Relaxed structures from a DFT study of these cases:
- a C vacancy near the interface of SiO2 on the polar faces of 4H-SiC
- a C vacancy with 4 N in place of 4 Si beside it near the interface of SiO2 on the polar faces of 4H-SiC

They can include metastable forms and reference structures, such as a clean host or a free molecule. Learned potentials proposed many of the starting structures, and made any amorphous part.

A periodic cell (C90H8N4O63Si116, charge +1, net moment 1 μB), relaxed in r2SCAN:
281
Lattice="11.0972 0 0 -0.4268 11.089 0 -0.8096 0.6209 25.9901" pbc="T T T"
C 4.051 4.635 0.52
C 3.16 7.629 0.639
C 4.928 1.633 0.66
C 0.963 5.305 0.744
C 6.146 6.865 0.721
C 8.266 9.032 0.715
C 10.842 0.118 0.78
C 7.95 1.048 0.755
C 1.876 2.385 0.779
C 10.002 3.055 0.803
C 7.021 3.896 0.799
C 9.176 6.073 0.83
C 0.175 8.294 0.822
C 5.294 9.819 0.801
C 2.308 10.567 0.775
Si 3.619 2.899 1.241
Si 2.745 5.857 1.181
Si 5.724 5.132 1.311
Si 4.866 8.088 1.346
Si 7.025 10.325 1.279
Si 1.45 0.665 1.396
Si 6.584 2.181 1.364
Si 0.594 3.582 1.397
Si 8.727 4.323 1.403
Si 7.842 7.325 1.364
Si 1.888 8.823 1.354
Si 9.973 9.505 1.389
Si 4.024 11.047 1.375
Si 9.624 1.369 1.509
Si -0.233 6.59 1.45
C 2.74 5.849 3.146
C 3.606 2.903 3.182
C 5.712 5.112 3.224
C 4.867 8.077 3.24
C 7.026 10.313 3.207
C 1.459 0.672 3.286
C 6.579 2.159 3.261
C 0.604 3.61 3.283
C 8.721 4.36 3.284
C -0.229 6.576 3.309
C 7.862 7.32 3.256
C 1.898 8.811 3.251
C 9.989 9.525 3.278
C 4.024 11.044 3.265
C 9.589 1.39 3.353
Si 2.325 4.133 3.833
Si 4.436 6.347 3.846
Si 6.168 0.431 3.862
Si 3.174 1.191 3.874
Si 0.196 1.896 3.943
Si 8.286 2.635 3.905
Si 5.288 3.389 3.867
Si 10.431 4.848 3.906
Si 7.421 5.595 3.876
Si 1.489 7.079 3.87
Si 9.57 7.806 3.901
Si 6.581 8.576 3.855
Si 3.597 9.313 3.879
Si 0.61 10.027 3.896
Si 8.714 10.752 3.916
C 2.323 4.135 5.747
C 6.177 0.417 5.761
C 3.178 1.191 5.802
C 0.186 1.89 5.831
C 8.279 2.629 5.799
C 5.28 3.375 5.8
C 10.423 4.853 5.788
C 7.417 5.59 5.779
C 4.442 6.353 5.762
C 1.488 7.086 5.777
C 9.569 7.806 5.786
C 6.58 8.571 5.767
C 3.605 9.321 5.788
C 0.615 10.028 5.796
C 8.711 10.752 5.809
Si 1.48 0.658 6.422
Si 9.557 1.388 6.42
Si 6.569 2.127 6.371
Si 3.567 2.916 6.436
Si 0.618 3.633 6.394
Si 8.71 4.359 6.393
Si 5.701 5.109 6.396
Si 2.751 5.85 6.408
Si -0.227 6.584 6.384
Si 7.852 7.323 6.383
Si 4.877 8.08 6.401
Si 1.909 8.814 6.421
Si 10.002 9.526 6.415
Si 7.008 10.276 6.433
Si 4.054 11.049 6.366
N 3.441 2.996 8.249
C 1.523 0.669 8.318
C 9.54 1.383 8.307
C 6.423 2.041 8.318
C 0.621 3.63 8.269
C 8.692 4.322 8.268
C 5.657 5.069 8.297
C 2.752 5.838 8.313
C -0.22 6.593 8.255
C 7.841 7.319 8.26
C 4.873 8.095 8.308
C 1.953 8.848 8.322
C 10.009 9.532 8.299
C 4.16 11.202 8.302
C 7.005 10.279 8.361
C 5.251 1.321 8.722
Si 9.15 6.109 8.848
Si 1.885 2.405 8.911
Si 10.027 3.098 8.885
Si 6.95 3.856 8.897
Si 1.038 5.354 8.914
Si 6.14 6.824 8.924
Si 0.214 8.319 8.92
Si 8.292 9.032 8.933
Si -0.656 11.255 8.929
Si 7.85 0.9 9.034
Si 3.958 4.539 8.969
Si 3.186 7.558 8.961
Si 5.307 9.802 9.019
Si 2.439 10.585 8.993
N 7.098 4.07 10.59
N 1.739 2.304 10.659
C 10.085 3.099 10.73
C 9.182 6.135 10.692
C 1.061 5.326 10.799
C 6.148 6.812 10.805
C 0.205 8.299 10.8
C 8.248 9.06 10.821
C -0.618 11.242 10.799
C 4.073 4.442 10.932
C 3.193 7.511 10.855
C 2.547 10.506 10.909
C 7.851 1.006 10.996
C 5.133 9.837 10.957
Si 8.763 4.361 11.096
Si 1.549 0.68 11.352
Si 0.746 3.597 11.45
Si 5.847 5.024 11.369
Si -0.234 6.553 11.402
Si 7.875 7.287 11.415
Si 1.925 8.771 11.439
Si 10.01 9.536 11.412
Si 9.657 1.437 11.504
Si 2.738 5.762 11.511
Si 4.878 8.023 11.512
Si 6.945 10.28 11.509
N 3.963 10.665 11.593
C 6.788 1.687 11.761
C 3.268 3.672 11.928
C 8.744 4.309 12.814
C 4.016 10.907 13.133
C 1.5 0.707 13.18
C 6.725 2.079 13.183
C 3.633 3.017 13.23
C 5.882 5.037 13.22
C -0.261 6.518 13.298
C 7.923 7.248 13.303
C 1.886 8.78 13.294
C 10.038 9.552 13.272
C 0.592 3.605 13.373
C 2.794 5.882 13.408
C 4.942 8.014 13.433
C 7.039 10.234 13.363
C 9.644 1.43 13.455
Si 3.205 1.172 13.732
Si 5.424 3.337 13.786
Si 10.222 4.771 13.821
Si 7.676 5.411 13.809
Si 0.655 10.057 13.843
Si 6.144 0.36 13.851
Si 8.419 2.846 13.886
Si 4.587 6.248 13.917
Si 1.427 7.076 13.932
Si 9.623 7.8 13.856
Si 8.756 10.764 13.948
Si 0.279 1.878 13.987
Si 2.241 4.207 14.015
Si 6.684 8.486 14.001
Si 3.561 9.175 14.024
C 8.774 4.393 15.142
O 3.082 1.059 15.384
O 5.538 3.47 15.436
H 1.236 7.167 15.376
O 5.941 0.461 15.46
O 4.873 6.041 15.52
O 9.579 7.938 15.482
O 0.766 10.257 15.473
O 0.559 1.683 15.632
O 1.968 4.438 15.639
O 7.029 8.536 15.625
O 3.353 8.913 15.645
O 8.76 10.51 15.574
Si 1.694 0.575 16.139
Si 8.53 8.997 16.145
H 8.777 4.435 16.227
Si 5.233 4.734 16.424
Si 6.191 0.724 17.044
H 10.443 1.694 17.078
Si 2.45 5.051 17.071
O 2.54 6.665 17.054
Si 3.108 8.186 17.099
O 7.449 1.726 17.229
O 3.915 4.398 17.297
O 6.329 5.094 17.548
O 4.88 1.433 17.696
O 8.837 8.954 17.7
O 6.06 10.366 17.731
O 1.411 11.482 17.735
O 4.563 8.14 17.782
O 10.011 1.443 17.905
O 2.073 9.017 18.026
Si 8.603 2.089 18.32
O 1.571 4.543 18.328
O 8.749 3.712 18.455
O 8.993 6.435 18.633
Si 5.63 9.041 18.576
Si 8.456 7.946 18.903
Si 1.536 10.292 18.877
O 6.842 8.044 18.964
Si 4.574 2.167 19.12
Si 5.916 4.968 19.154
O 3.015 2.55 19.297
O 5.505 3.432 19.398
Si 8.729 5.026 19.413
H 4.862 5.899 19.546
O 0.105 10.061 19.592
O 8.148 1.407 19.721
Si 1.912 3.663 19.662
O 7.247 5.2 20.042
O 4.971 9.538 19.951
O 2.579 10.589 20.101
O 5.017 1.112 20.249
O 0.544 2.961 20.176
O 9.132 8.529 20.235
O 9.807 4.821 20.592
Si 4.119 10.714 20.633
Si -0.958 9.68 20.76
O 2.443 4.613 20.894
Si 8.663 1.125 21.227
O 9.25 10.944 21.25
Si -0.516 3.561 21.262
O 9.521 2.43 21.688
O 1.058 6.67 21.76
O -0.177 9.024 22.026
O 7.353 0.897 22.181
Si 1.642 5.212 22.18
O 4.536 10.63 22.199
O 0.39 4.188 22.477
Si 0.21 7.638 22.742
Si 5.624 11.502 23.047
O 9.974 6.816 23.214
O 2.511 5.464 23.527
O 5.203 1.543 23.81
O 1.152 7.922 24.04
O 8.825 4.479 24.122
O 9.742 2.042 24.33
O 4.154 3.701 24.255
O 5.064 6 24.327
O 3.935 8.202 24.288
O 6.674 8.245 24.304
O 6.162 10.655 24.307
O -0.008 11.258 24.349
O 2.616 1.602 24.388
O 2.381 10.131 24.355
O 8.709 10.378 24.353
Si 9.592 5.896 24.481
Si 3.674 5.168 24.618
Si 4.086 2.197 24.752
Si 5.312 7.52 24.837
Si 2.436 8.572 24.773
Si 7.312 9.674 24.846
Si 1.492 11.335 24.918
Si 9.622 11.638 24.898
Si 8.782 3.136 25.059
O 7.423 2.159 25.347
O -0.096 5.67 25.304
O 8.557 6.785 25.374
H 0.983 3.015 25.673
H 6.238 4.505 25.694
H -0.654 8.867 25.716
H 4.451 10.452 25.698

A periodic cell (C90H8N4O63Si116, charge -1, net moment 1 μB), relaxed in r2SCAN:
281
Lattice="11.0972 0 0 -0.4268 11.089 0 -0.8096 0.6209 25.9901" pbc="T T T"
C 4.043 4.643 0.518
C 3.152 7.638 0.641
C 4.924 1.64 0.661
C 0.956 5.312 0.748
C 6.138 6.873 0.722
C 8.258 9.042 0.719
C 10.834 0.127 0.782
C 7.942 1.057 0.76
C 1.867 2.393 0.778
C 9.994 3.065 0.802
C 7.014 3.904 0.8
C 9.169 6.082 0.831
C 0.167 8.304 0.823
C 5.288 9.828 0.804
C 2.302 10.576 0.779
Si 3.61 2.906 1.25
Si 2.737 5.865 1.192
Si 5.717 5.14 1.322
Si 7.016 10.335 1.298
Si 1.442 0.675 1.409
Si 6.578 2.191 1.38
Si 0.586 3.589 1.408
Si 8.719 4.332 1.414
Si 7.835 7.334 1.375
Si 4.859 8.098 1.358
Si 1.88 8.833 1.367
Si 9.966 9.514 1.401
Si 4.019 11.056 1.39
Si 9.615 1.379 1.52
Si -0.24 6.599 1.458
C 2.734 5.859 3.144
C 3.598 2.913 3.175
C 5.704 5.122 3.222
C 4.86 8.087 3.239
C 7.018 10.324 3.213
C 1.451 0.682 3.289
C 6.572 2.17 3.264
C 0.595 3.617 3.284
C 8.714 4.369 3.284
C -0.237 6.585 3.309
C 7.855 7.329 3.256
C 1.892 8.821 3.253
C 9.983 9.535 3.281
C 4.018 11.055 3.268
C 9.581 1.399 3.352
Si 2.317 4.141 3.843
Si 6.159 0.444 3.891
Si 3.168 1.202 3.892
Si 8.279 2.643 3.924
Si 5.276 3.398 3.881
Si 10.424 4.856 3.916
Si 7.413 5.603 3.887
Si 4.43 6.357 3.858
Si 1.483 7.089 3.88
Si 9.562 7.816 3.913
Si 6.572 8.585 3.869
Si 3.594 9.325 3.9
Si 0.604 10.038 3.91
Si 8.707 10.764 3.933
Si 0.185 1.902 3.961
C 2.312 4.146 5.743
C 6.171 0.433 5.771
C 3.17 1.207 5.799
C 0.171 1.896 5.839
C 8.274 2.638 5.799
C 5.262 3.389 5.788
C 10.417 4.863 5.788
C 7.41 5.597 5.78
C 4.436 6.363 5.762
C 1.483 7.096 5.777
C 9.564 7.815 5.789
C 6.574 8.577 5.765
C 3.603 9.334 5.792
C 0.611 10.037 5.8
C 8.706 10.76 5.811
Si 1.477 0.671 6.439
Si 6.558 2.153 6.418
Si 0.61 3.639 6.403
Si 8.704 4.36 6.404
Si 5.691 5.112 6.407
Si 2.746 5.857 6.414
Si -0.231 6.592 6.39
Si 7.843 7.331 6.393
Si 4.873 8.092 6.427
Si 1.913 8.826 6.431
Si 9.995 9.538 6.428
Si 4.047 11.07 6.423
Si 9.536 1.392 6.467
Si 3.561 2.925 6.453
Si 7.003 10.285 6.452
N 3.404 3.031 8.237
C 1.519 0.673 8.326
C 9.517 1.363 8.342
C 6.483 2.093 8.284
C 0.605 3.634 8.271
C 8.695 4.33 8.27
C 5.656 5.075 8.301
C 2.748 5.849 8.313
C -0.218 6.599 8.256
C 7.844 7.313 8.263
C 4.886 8.087 8.32
C 1.956 8.854 8.323
C 10.015 9.533 8.304
C 7.022 10.243 8.339
C 4.167 11.158 8.295
Si 9.15 6.106 8.842
Si 1.885 2.413 8.899
Si 10.01 3.077 8.878
Si 6.945 3.826 8.874
Si 1.037 5.355 8.907
Si 6.133 6.823 8.919
Si 0.221 8.329 8.915
Si 8.29 9.036 8.929
Si -0.671 11.272 8.926
C 5.557 1.074 8.98
Si 3.958 4.538 8.952
Si 3.2 7.57 8.95
Si 5.302 9.87 9.018
Si 2.48 10.605 8.969
Si 7.653 0.883 9.086
N 7.097 4.063 10.58
N 1.741 2.313 10.659
C 10.094 3.117 10.728
C 9.185 6.137 10.687
C 1.069 5.329 10.796
C 6.15 6.809 10.809
C 0.203 8.303 10.797
C 8.242 9.063 10.822
C -0.619 11.249 10.804
C 4.079 4.447 10.934
C 3.193 7.514 10.85
C 2.536 10.506 10.9
C 7.887 1.008 11.05
C 5.119 9.826 10.965
Si 8.755 4.362 11.078
Si 1.55 0.681 11.339
Si 0.737 3.6 11.431
Si 5.861 5.018 11.356
Si -0.231 6.559 11.385
Si 7.878 7.297 11.402
Si 1.923 8.776 11.423
Si 9.999 9.543 11.401
Si 9.666 1.461 11.487
Si 2.749 5.771 11.494
Si 4.881 8.026 11.501
Si 6.901 10.306 11.514
N 3.931 10.613 11.605
C 3.287 3.669 11.929
C 6.826 1.405 11.978
C 8.77 4.333 12.801
C 3.999 10.896 13.118
C 1.506 0.711 13.178
C 3.664 3.003 13.228
C 5.9 5.02 13.225
C 6.803 2.102 13.254
C -0.245 6.529 13.287
C 7.933 7.249 13.301
C 1.891 8.78 13.288
C 10.042 9.558 13.269
C 0.606 3.607 13.365
C 2.806 5.883 13.397
C 4.949 8.005 13.436
C 7.051 10.208 13.376
C 9.656 1.442 13.463
Si 3.213 1.165 13.723
Si 6.133 0.358 13.764
Si 5.452 3.317 13.8
Si 10.247 4.791 13.802
Si 7.695 5.42 13.797
Si 9.633 7.805 13.842
Si 0.659 10.058 13.829
Si 8.463 2.886 13.885
Si 4.597 6.241 13.904
Si 1.44 7.078 13.915
Si 8.752 10.766 13.942
Si 0.286 1.881 13.979
Si 2.265 4.199 13.976
Si 6.692 8.483 13.998
Si 3.567 9.172 14.01
C 8.813 4.418 15.132
O 5.936 0.419 15.418
O 3.09 1.058 15.384
H 1.25 7.158 15.361
O 5.549 3.465 15.455
O 4.863 6.037 15.52
O 9.596 7.936 15.476
O 0.772 10.253 15.468
O 0.564 1.684 15.636
O 2.003 4.424 15.62
O 7.038 8.514 15.635
O 3.353 8.903 15.644
O 8.768 10.508 15.578
Si 1.699 0.573 16.122
Si 8.539 8.99 16.128
H 8.823 4.461 16.217
Si 5.238 4.738 16.418
Si 6.182 0.698 16.985
H 10.429 1.649 17.044
Si 2.46 5.038 17.048
O 2.536 6.652 17.064
Si 3.105 8.173 17.083
O 7.442 1.702 17.206
O 3.929 4.402 17.313
O 6.332 5.109 17.548
O 4.881 1.415 17.668
O 8.847 8.944 17.691
O 6.051 10.357 17.718
O 1.415 11.475 17.727
O 4.553 8.125 17.789
O 10.008 1.439 17.889
O 2.07 9.001 18.023
Si 8.591 2.069 18.293
O 1.575 4.523 18.307
O 8.732 3.693 18.443
O 8.989 6.418 18.622
Si 5.63 9.032 18.559
Si 8.458 7.934 18.883
Si 1.54 10.284 18.86
O 6.845 8.037 18.954
Si 4.587 2.151 19.087
Si 5.917 4.956 19.145
O 3.031 2.545 19.291
O 5.526 3.412 19.373
Si 8.724 5.007 19.396
Si 1.921 3.654 19.642
H 4.861 5.873 19.563
O 0.112 10.056 19.59
O 8.147 1.393 19.703
O 4.984 9.528 19.946
O 7.248 5.187 20.04
O 2.587 10.58 20.086
O 5.027 1.101 20.224
O 0.557 2.945 20.162
O 9.142 8.506 20.219
O 9.81 4.799 20.569
Si 4.128 10.707 20.616
Si -0.958 9.664 20.747
O 2.44 4.61 20.878
Si 8.658 1.111 21.209
Si -0.509 3.543 21.242
O 9.236 10.921 21.232
O 9.531 2.409 21.666
O 1.052 6.659 21.756
O -0.18 9.013 22.017
O 7.348 0.899 22.165
Si 1.643 5.202 22.171
O 4.537 10.634 22.185
O 0.392 4.173 22.458
Si 0.209 7.63 22.744
Si 5.619 11.508 23.041
O 9.971 6.811 23.211
O 2.51 5.45 23.517
O 5.192 1.55 23.795
O 1.157 7.919 24.03
O 8.822 4.481 24.117
O 9.729 2.047 24.327
O 4.157 3.706 24.256
O 5.05 6.015 24.319
O 3.928 8.216 24.288
O 6.662 8.258 24.305
O 6.159 10.665 24.297
O -0.015 11.275 24.349
O 2.616 1.606 24.386
O 2.36 10.136 24.351
O 8.702 10.388 24.353
Si 9.584 5.899 24.488
Si 3.669 5.171 24.626
Si 4.086 2.203 24.761
Si 5.302 7.53 24.847
Si 2.429 8.581 24.783
Si 7.305 9.685 24.857
Si 1.484 11.346 24.929
Si 9.615 11.648 24.909
Si 8.773 3.142 25.067
O 7.412 2.168 25.346
O -0.102 5.684 25.303
O 8.544 6.787 25.369
H 0.97 3.021 25.674
H 6.232 4.51 25.696
H -0.662 8.879 25.718
H 4.445 10.464 25.701

A periodic cell (C90H8N4O63Si116, charge -3, net moment 1 μB), relaxed in r2SCAN:
281
Lattice="11.0972 0 0 -0.4268 11.089 0 -0.8096 0.6209 25.9901" pbc="T T T"
C 4.033 4.671 0.493
C 4.91 1.665 0.636
C 3.141 7.667 0.622
C 7.927 1.079 0.738
C 1.852 2.419 0.745
C 0.941 5.337 0.721
C 6.128 6.901 0.699
C 8.247 9.067 0.705
C 10.82 0.151 0.763
C 9.977 3.089 0.777
C 7 3.928 0.774
C 9.153 6.105 0.807
C 0.154 8.331 0.798
C 5.275 9.854 0.781
C 2.289 10.603 0.752
Si 3.594 2.932 1.227
Si 2.723 5.893 1.17
Si 5.707 5.167 1.302
Si 4.848 8.126 1.343
Si 1.867 8.861 1.349
Si 7.002 10.359 1.288
Si 1.429 0.703 1.388
Si 6.565 2.213 1.361
Si 0.57 3.615 1.382
Si 8.703 4.356 1.395
Si -0.256 6.625 1.434
Si 7.824 7.36 1.362
Si 9.954 9.54 1.392
Si 4.006 11.081 1.371
Si 9.598 1.403 1.502
C 3.583 2.941 3.139
C 2.718 5.891 3.106
C 6.557 2.192 3.236
C 0.575 3.648 3.245
C 5.693 5.153 3.189
C 7.844 7.36 3.234
C 4.849 8.116 3.215
C 1.878 8.853 3.226
C 7.002 10.351 3.196
C 4.004 11.081 3.24
C 1.435 0.713 3.258
C 9.562 1.425 3.326
C 8.698 4.395 3.256
C -0.255 6.616 3.277
C 9.967 9.564 3.262
Si 5.266 3.427 3.848
Si 2.297 4.174 3.805
Si 4.416 6.387 3.833
Si 6.141 0.468 3.884
Si 3.154 1.226 3.868
Si 0.164 1.936 3.933
Si 8.262 2.67 3.909
Si 10.407 4.889 3.893
Si 7.404 5.634 3.866
Si 1.464 7.121 3.853
Si 9.55 7.847 3.904
Si 6.561 8.613 3.862
Si 3.581 9.353 3.886
Si 0.589 10.069 3.895
Si 8.691 10.792 3.928
C 5.256 3.421 5.731
C 2.289 4.184 5.683
C 7.407 5.632 5.742
C 4.423 6.393 5.723
C 1.462 7.132 5.732
C 6.564 8.605 5.749
C 6.148 0.455 5.761
C 3.155 1.233 5.758
C 0.142 1.939 5.793
C 8.253 2.668 5.774
C 10.398 4.902 5.755
C 9.554 7.852 5.773
C 3.592 9.359 5.767
C 0.596 10.076 5.773
C 8.688 10.79 5.798
Si 1.446 0.725 6.401
Si 6.535 2.179 6.401
Si 3.549 2.963 6.375
Si 0.59 3.679 6.371
Si 8.689 4.391 6.386
Si 5.691 5.145 6.363
Si 2.723 5.896 6.372
Si -0.244 6.628 6.384
Si 7.836 7.362 6.389
Si 4.865 8.117 6.417
Si 1.897 8.853 6.41
Si 9.988 9.575 6.432
Si 4.023 11.089 6.435
Si 9.514 1.424 6.459
Si 6.986 10.311 6.465
N 3.415 3.087 8.109
C 0.589 3.679 8.226
C 8.684 4.356 8.243
C 5.673 5.108 8.227
C 2.726 5.895 8.245
C -0.226 6.637 8.242
C 1.474 0.757 8.256
C 9.489 1.397 8.32
C 6.448 2.116 8.256
C 7.844 7.339 8.251
C 4.888 8.098 8.296
C 1.946 8.878 8.275
C 10.017 9.575 8.299
C 7 10.258 8.346
C 4.122 11.157 8.325
Si 1.92 2.492 8.832
Si 10 3.1 8.848
Si 6.929 3.842 8.845
Si 3.964 4.595 8.832
Si 9.15 6.13 8.837
Si -0.264 0.24 8.927
Si 1.028 5.389 8.892
Si 6.134 6.829 8.914
Si 3.199 7.602 8.924
Si 8.296 9.062 8.937
Si 2.352 10.647 8.91
C 5.53 1.089 8.964
Si 0.233 8.367 8.956
Si 7.579 0.898 9.118
Si 5.28 9.861 9.054
N 7.073 4.032 10.55
N 2.035 10.56 10.588
C 2.083 2.547 10.732
C 10.081 3.117 10.695
C 3.942 4.402 10.73
C 9.198 6.128 10.675
C 1.06 5.37 10.787
C 6.159 6.728 10.8
C 3.252 7.527 10.803
C 0.268 8.339 10.808
C 8.294 9.049 10.819
C -0.651 11.341 10.808
N 3.5 2.989 11.044
C 5.252 9.75 11.003
C 7.848 1.005 11.078
Si 8.732 4.363 11.061
Si 1.556 0.736 11.339
Si 5.774 4.925 11.336
Si 0.661 3.651 11.417
Si 2.778 5.801 11.418
Si -0.204 6.626 11.371
Si 7.886 7.266 11.392
Si 10.074 9.55 11.386
Si 9.624 1.468 11.493
Si 4.933 7.976 11.521
Si 2.31 9.031 11.502
Si 6.977 10.252 11.531
C 4.052 10.051 11.936
C 6.783 1.385 12.028
C 8.777 4.289 12.783
C 1.567 0.616 13.2
C 5.868 4.919 13.219
C 6.79 2.067 13.305
C 2.836 5.764 13.325
C -0.226 6.502 13.274
C 7.947 7.198 13.293
C 1.938 8.747 13.331
C 10.057 9.52 13.258
C 4.101 10.773 13.296
C 0.636 3.579 13.363
C 7.093 10.157 13.394
C 9.676 1.414 13.467
C 4.987 7.906 13.47
C 3.642 2.816 13.815
Si 10.268 4.761 13.786
Si 7.681 5.361 13.77
Si 9.652 7.767 13.827
Si 0.668 9.982 13.848
Si 5.76 11.391 13.831
Si 3.274 1.04 13.899
Si 8.467 2.852 13.889
Si 5.384 3.241 13.935
Si 4.605 6.146 13.889
Si 1.489 7.01 13.859
Si 8.787 10.728 13.942
Si 0.337 1.825 13.956
Si 2.342 4.076 14.043
Si 6.713 8.42 14.004
Si 3.621 9.094 14.077
C 8.833 4.396 15.109
H 1.361 7.062 15.317
O 6.058 0.397 15.493
O 3.088 0.662 15.535
O 4.813 5.969 15.528
O 9.607 7.897 15.471
O 0.623 10.127 15.509
O 0.601 1.613 15.629
O 5.819 3.506 15.563
O 1.904 4.485 15.642
O 8.786 10.476 15.589
O 7.057 8.471 15.653
O 3.382 8.796 15.713
Si 8.56 8.955 16.121
Si 1.628 0.413 16.162
H 8.84 4.448 16.195
Si 5.26 4.718 16.457
Si 6.221 0.691 17.043
H 10.475 1.677 17.051
Si 2.454 4.993 17.057
Si 3.12 8.112 17.146
O 2.546 6.601 17.186
O 7.481 1.684 17.275
O 3.918 4.315 17.295
O 6.269 5.191 17.644
O 4.916 1.429 17.701
O 8.854 8.914 17.699
O 6.051 10.355 17.812
O 1.3 11.4 17.787
O 10.067 1.502 17.914
O 4.566 8.084 17.872
O 2.094 8.958 18.096
Si 8.634 2.082 18.32
O 1.575 4.465 18.33
O 8.721 3.706 18.487
Si 5.627 9.016 18.618
O 8.986 6.415 18.673
Si 8.457 7.934 18.905
Si 1.529 10.238 18.904
O 6.851 8.036 19.021
Si 4.596 2.149 19.113
Si 5.889 4.976 19.224
O 3.033 2.503 19.345
O 5.505 3.424 19.439
Si 8.707 5.011 19.442
O 8.2 1.395 19.733
Si 1.922 3.62 19.662
H 4.834 5.865 19.704
O 0.112 10.001 19.654
O 4.972 9.499 20.012
O 7.239 5.186 20.106
O 2.575 10.576 20.129
O 5.041 1.085 20.242
O 0.558 2.924 20.211
O 9.124 8.505 20.258
O 9.805 4.794 20.609
Si 4.119 10.7 20.641
Si -0.973 9.651 20.791
O 2.436 4.596 20.893
Si 8.673 1.114 21.24
Si -0.508 3.542 21.274
O 9.24 10.918 21.284
O 9.537 2.409 21.714
O 1.04 6.662 21.75
O -0.201 9.017 22.072
O 7.346 0.91 22.177
Si 1.639 5.208 22.169
O 4.521 10.648 22.216
O 0.393 4.183 22.486
Si 0.2 7.621 22.752
Si 5.61 11.531 23.045
O 9.952 6.806 23.191
O 2.508 5.483 23.507
O 5.191 1.589 23.782
O 1.15 7.903 24.037
O 8.795 4.492 24.091
O 4.141 3.732 24.233
O 9.718 2.07 24.32
O 5.046 6.042 24.298
O 3.915 8.239 24.268
O 6.649 8.292 24.281
O 2.327 10.144 24.32
O 8.688 10.412 24.337
O 6.147 10.7 24.309
O -0.029 11.305 24.327
O 2.614 1.617 24.355
Si 9.558 5.905 24.471
Si 3.664 5.199 24.614
Si 4.074 2.229 24.744
Si 5.292 7.558 24.829
Si 2.416 8.596 24.772
Si 7.293 9.712 24.85
Si 1.472 11.365 24.906
Si 9.603 11.67 24.898
Si 8.754 3.16 25.052
O 7.395 2.187 25.321
O -0.125 5.698 25.278
O 8.515 6.798 25.342
H 0.954 3.046 25.641
H 6.22 4.531 25.671
H -0.679 8.914 25.693
H 4.436 10.488 25.679
